Relaxed structures: GaSb/In0.1875Al0.8125As on In0.535Al0.465As(001)

Each layer is strained to the substrate's lattice, and an alloy is one quasirandom cell.

Bulk In0.1875Al0.8125As, strained in its (001) plane (In0.1875Al0.8125As), relaxed in r2SCAN+rVV10:
{"group": "Pmm2", "cell": {"a": 8.331, "b": 8.331, "c": 11.168}, "sites": [["Al", "1b", 0, 0.5, 0.0617], ["Al", "1c", 0.5, 0, 0.063], ["Al", "1c", 0.5, 0, 0.5632], ["Al", "1d", 0.5, 0.5, 0.0629], ["Al", "1d", 0.5, 0.5, 0.5625], ["Al", "4i", 0.2554, 0.2517, 0.8148], ["Al", "4i", 0.2555, 0.2519, 0.3103], ["As", "2e", 0.2616, 0, 0.6953], ["As", "2e", 0.2629, 0, 0.193], ["As", "2f", 0.2513, 0.5, 0.1854], ["As", "2f", 0.263, 0.5, 0.6932], ["As", "2g", 0, 0.2499, 0.4218], ["As", "2g", 0, 0.2616, 0.9297], ["As", "2h", 0.5, 0.25, 0.9416], ["As", "2h", 0.5, 0.2513, 0.4393], ["In", "1a", 0, 0, 0.0623], ["In", "1a", 0, 0, 0.5628], ["In", "1b", 0, 0.5, 0.5625]]}

A superlattice of the two layers (20 Al, 24 As, 24 Ga, 4 In and 24 Sb atoms), relaxed in r2SCAN:
96
Lattice="8.3311 0 0 0 8.3311 0 0 0 35.679" pbc="T T T"
Ga 0 0 0.747
Ga 4.166 0 0.746
Ga 0 4.166 0.753
Ga 4.166 4.166 0.786
Sb 2.083 0 2.329
Sb 6.248 0 2.329
Sb 2.075 4.166 2.345
Sb 6.256 4.166 2.345
Ga 2.08 2.079 3.91
Ga 6.251 2.079 3.91
Ga 2.08 6.252 3.91
Ga 6.251 6.252 3.91
Sb 0 2.08 5.489
Sb 4.166 2.082 5.485
Sb 4.166 6.249 5.485
Sb 0 6.251 5.489
Ga 0 0 7.066
Ga 4.166 0 7.063
Ga 0 4.166 7.064
Ga 4.166 4.166 7.063
Sb 2.082 0 8.64
Sb 6.249 0 8.64
Sb 2.083 4.166 8.644
Sb 6.248 4.166 8.644
Ga 2.081 2.08 10.22
Ga 6.25 2.08 10.22
Ga 2.081 6.251 10.22
Ga 6.25 6.251 10.22
Sb 0 2.081 11.802
Sb 4.166 2.073 11.793
Sb 0 6.25 11.802
Sb 4.166 6.258 11.793
Ga 4.166 4.166 13.349
Ga 0 0 13.386
Ga 4.166 0 13.389
Ga 0 4.166 13.38
Sb 2.1 4.166 14.936
Sb 6.231 4.166 14.936
Sb 2.081 0 14.969
Sb 6.251 0 14.969
Ga 2.098 2.096 16.53
Ga 6.233 2.096 16.53
Ga 2.098 6.235 16.53
Ga 6.233 6.235 16.53
Sb 4.166 2.08 18.13
Sb 0 2.174 18.074
Sb 0 6.157 18.074
Sb 4.166 6.251 18.13
Al 4.166 0 19.744
Al 4.166 4.166 19.734
In 0 0 19.761
Al 0 4.166 19.783
As 2.109 4.166 21.137
As 6.223 4.166 21.137
As 2.197 0 21.215
As 6.134 0 21.215
Al 2.135 2.095 22.532
Al 6.196 2.095 22.532
Al 2.135 6.236 22.532
Al 6.196 6.236 22.532
As 0 2.082 23.771
As 0 6.249 23.771
As 4.166 2.093 23.979
As 4.166 6.238 23.979
In 0 0 25.353
Al 4.166 0 25.362
In 0 4.166 25.352
Al 4.166 4.166 25.354
As 2.181 0 26.837
As 6.15 0 26.837
As 2.194 4.166 26.814
As 6.137 4.166 26.814
Al 2.133 2.096 28.173
Al 6.199 2.096 28.173
Al 2.133 6.235 28.173
Al 6.199 6.235 28.173
As 0 2.178 29.442
As 0 6.153 29.442
As 4.166 2.082 29.604
As 4.166 6.249 29.604
In 0 0 30.921
Al 0 4.166 30.908
Al 4.166 0 30.97
Al 4.166 4.166 30.963
As 2.07 4.166 32.309
As 6.261 4.166 32.309
As 2.17 0 32.406
As 6.161 0 32.406
Al 2.092 2.104 33.707
Al 6.239 2.104 33.707
Al 2.092 6.228 33.707
Al 6.239 6.228 33.707
As 0 2.085 35.048
As 0 6.246 35.048
As 4.166 2.106 35.072
As 4.166 6.225 35.072
